Relaxed structures from a DFT study of these cases:
- an O vacancy with added 2 F near the interface of amorphous Al2O3 on amorphous InGaZn4O7
- an O vacancy near the interface of amorphous Al2O3 on amorphous InGaZn4O7

They can include metastable forms and reference structures, such as a clean host or a free molecule. Learned potentials proposed many of the starting structures, and made any amorphous part.

A periodic cell (Al52F2Ga11In11O154Zn44), relaxed in r2SCAN:
274
Lattice="11 0 0 0 11 0 0 0 25.5228" pbc="T T T"
Al 3.581 1.351 0.001
Zn 0.522 1.341 0.177
Zn 3.317 4.355 0.24
O 8.502 7.642 0.253
Zn 5.014 8.724 0.293
Ga 6.682 0.473 0.437
O 5.354 4.161 0.396
Al 10.708 4.607 0.382
Zn 2.258 6.978 0.37
Zn 10.473 7.907 0.425
O 6.984 9.695 0.572
In 7.215 5.763 0.848
O 3.148 8.874 0.795
O 5.788 7.26 1.361
Zn 8.599 2.201 1.484
O 2.83 5.631 1.562
O 3.886 1.88 1.676
O 10.428 1.547 1.864
O 7.724 3.888 2.036
O 6.806 1.326 2.08
O 0.761 7.658 2.136
In 7.667 8.444 2.134
O 10.714 4.536 2.172
In 5.631 3.144 2.34
Zn 4.359 6.527 2.432
Zn 2.33 8.921 2.622
Zn 1.207 5.784 2.657
O 8.149 6.483 2.67
Zn 10.693 10.875 2.814
Ga 3 0.968 3.045
O 9.481 9.343 2.968
O 1.635 10.688 3.051
Zn 0.293 2.794 3.177
O 4.834 4.886 3.355
In 8.87 4.793 3.642
Zn 10.52 7.803 3.672
O 3.726 7.932 3.656
O 6.897 9.583 3.671
Zn 6.279 0.587 3.823
O 2.131 2.47 3.793
O 4.357 10.995 3.806
O 5.467 2.485 4.407
O 1.886 5.501 4.484
Zn 5.205 8.963 4.461
Ga 8.602 10.024 4.611
O 10.165 3.367 4.723
In 3.356 3.89 4.706
O 10.251 0.161 4.799
Zn 5.738 5.755 4.844
O 9.902 6.312 4.952
O 0.908 8.403 4.957
Zn 2.576 7.318 5.128
O 7.545 4.993 5.329
Zn 0.988 10.354 5.287
O 7.634 0.448 5.35
O 6.343 7.391 5.588
Zn 4.299 0.581 5.673
In 0.315 4.848 5.766
O 8.924 8.643 5.781
Zn 9.417 1.582 5.916
Ga 8.122 6.871 5.902
O 4.629 4.664 6.11
O 2.452 0.284 6.173
In 6.434 3.241 6.197
O 5.014 9.781 6.217
O 1.817 3.612 6.648
In 10.713 7.998 6.716
O 3.279 7.735 6.862
Zn 6.617 10.812 6.912
O 5.391 1.47 7.048
Zn 1.53 1.679 7.022
O 8.191 2.462 7.149
Zn 5.379 8.168 7.26
O 0.562 6.183 7.428
Zn 2.881 9.631 7.385
O 0.797 9.563 7.463
O 10.714 1.51 7.58
O 8.781 6.933 7.724
Zn 4.678 5.127 7.99
O 6.236 4.033 8.227
Zn 2.351 6.8 8.232
O 6.745 9.595 8.406
Zn 9.705 2.884 8.53
Ga 1.977 3.851 8.516
O 5.609 6.756 8.545
Zn 4.241 1.204 8.585
Zn 0.07 10.89 8.651
Zn 6.999 2.347 8.792
O 2.564 2.133 8.878
Zn 7.289 5.621 8.867
O 3.861 10.319 8.934
Zn 10.237 5.732 8.956
O 3.111 5.136 9.133
In 8.338 8.525 9.196
O 8.787 4.481 9.329
O 0.392 4.021 9.398
O 9.533 10.158 9.671
O 2.35 7.746 9.848
O 5.705 1.387 9.937
O 8.573 2.049 10.063
Zn 5.689 10.23 10.065
O 10.425 7.167 10.241
O 1.174 10.987 10.266
O 7.53 7.066 10.431
Zn 5.521 7.277 10.402
In 2.848 9.614 10.692
Ga 8.57 0.379 10.809
In 2.164 1.706 10.979
Ga 1.071 7.274 11.047
Ga 8.43 3.681 11.101
Zn 3.47 5.109 11.229
O 4.768 8.841 11.247
O 6.609 3.911 11.332
O 7.212 10.304 11.294
Ga 5.422 2.478 11.384
Zn 0.418 4.399 11.361
Zn 10.791 10 11.413
O 3.718 3.187 11.49
Zn 8.983 6.944 11.745
O 3.5 0.315 11.812
O 9.616 4.94 11.821
O 4.944 6.135 11.943
O 1.702 5.774 12.022
O 1.195 8.82 12.034
O 0.735 2.669 12.146
O 9.77 0.432 12.183
O 9.409 8.654 12.63
Zn 6.476 5.303 12.766
O 8.458 2.646 12.864
Zn 4.746 7.839 12.982
Zn 7.747 9.575 13.004
O 5.657 1.614 13.111
Ga 10.193 1.994 13.128
Al 4.142 0.524 13.411
O 8.016 6.228 13.593
Zn 0.015 8.585 13.681
Zn 9.674 5.262 13.779
O 3.011 7.526 13.849
Al 1.997 6.068 13.991
Ga 7.126 2.416 14.105
Zn 1.595 2.674 14.127
Zn 4.33 3.259 14.061
O 6.358 8.306 14.095
O 2.745 4.43 14.184
O 0.203 6.664 14.177
O 3.22 1.658 14.288
O 6.2 4.067 14.319
O 4.245 9.969 14.321
O 0.232 1.22 14.38
O 10.524 3.699 14.367
O 7.231 10.621 14.587
O 1.252 9.602 14.823
Al 2.872 8.902 14.928
Al 7.599 7.305 14.961
Al 5.807 9.748 15.244
Al 0.384 10.981 15.534
O 7.811 1.871 15.747
O 9.093 7.803 15.823
O 1.798 5.999 15.92
O 9.735 10.399 15.949
Al 8.15 0.165 15.963
Al 5.907 4.763 16.047
O 4.368 5.709 15.974
Al 0.16 6.71 16.011
O 4.609 3.248 16.146
Al 10.766 3.75 16.089
Al 2.958 4.466 16.1
O 1.511 3.248 16.211
O 6.878 6.347 16.231
O 5.353 0.145 16.532
O 10.101 5.392 16.545
O 3.207 8.398 16.576
O 6.397 8.878 16.682
O 0.937 0.517 17.032
O 7.397 4.122 16.966
Al 9.752 8.948 16.977
Al 4.855 1.772 17.087
O 0.352 8.17 17.059
O 9.87 2.815 17.212
Al 3.561 6.507 17.397
Al 1.644 1.986 17.483
Al 7.975 2.505 17.523
Al 8.54 5.356 17.497
O 7.762 10.991 17.709
Al 6.47 7.449 17.796
Al 1.938 8.64 17.82
O 3.301 1.51 17.911
O 3.065 4.76 17.875
Al 6.103 10.232 17.964
O 6.177 2.306 18.199
O 5.076 6.531 18.411
O 7.827 6.586 18.569
O 2.466 7.201 18.625
O 9.481 9.372 18.682
O 2.211 10.023 18.836
O 1.12 2.949 18.861
O 9.193 4.532 19.035
O 8.8 1.871 19.087
Al 10.224 3.034 19.075
O 6.022 8.802 19.063
Al 3.324 0.33 19.24
O 5.082 0.095 19.299
Al 8.96 0.106 19.256
Al 2.514 4.185 19.413
Al 5.728 3.089 19.705
O 3.933 3.134 20.02
O 6.484 4.671 20.042
O 1.194 5.277 20.089
Al 8.231 5.545 20.129
Al 5.241 5.933 20.067
Al 10.009 8.435 20.083
O 10.682 0.223 20.238
O 0.746 8.382 20.17
Al 2.091 6.956 20.34
Al 1.178 10.131 20.422
O 9.388 6.893 20.497
O 7.734 10.768 20.536
O 3.622 5.618 20.622
Al 5.09 8.662 20.564
O 2.444 0.426 20.788
Al 6.103 0.369 20.822
O 10.588 2.988 20.891
O 3.373 8.354 20.979
O 5.834 2.065 21.126
O 5.918 7.164 21.179
Al 0.646 4.283 21.412
O 9.489 9.116 21.648
Al 10.723 1.407 21.675
O 5.332 10.008 21.655
Al 4.106 2.686 21.812
O 2.329 3.68 22.016
O 8.431 5.372 22.007
O 1.945 6.674 22.148
Al 9.097 7.132 22.226
Al 8.357 10.419 22.231
O 0.944 10.076 22.368
O 9.238 0.955 22.462
Al 3.321 5.364 22.496
Al 2.328 0.348 22.593
O 3.938 1.174 22.781
O 4.656 4.133 22.765
Al 3.049 8.083 22.76
O 6.873 0.315 23.045
O 1.033 1.645 22.959
O 0.227 4.738 23.031
Al 6.028 7.178 23.045
O 7.713 7.721 23.099
O 4.297 6.823 23.193
O 10.505 7.437 23.258
Al 10.594 9.269 23.337
Al 5.099 10.635 23.354
F 9.298 3.121 23.488
Al 8.169 4.478 23.454
O 3.285 9.851 23.491
Al 8.033 1.683 23.574
O 6.984 3.137 23.64
Al 0.903 6.325 23.643
Al 1.567 3.396 23.749
O 8.937 9.835 23.9
O 2.409 5.159 24.145
O 6.719 5.605 24.145
O 5.822 8.827 24.051
Al 5.666 4.125 24.168
O 1.984 7.866 24.233
Al 7.702 8.791 24.584
O 3.033 2.78 24.73
Al 2.09 9.572 24.984
O 5.037 0.412 25.09
O 0.272 9.505 25.067
F 9.021 4.794 25.204
O 8.155 1.367 25.312
O 0.486 3.211 25.258
O 0.322 6.156 25.433
O 2.137 0.329 25.456
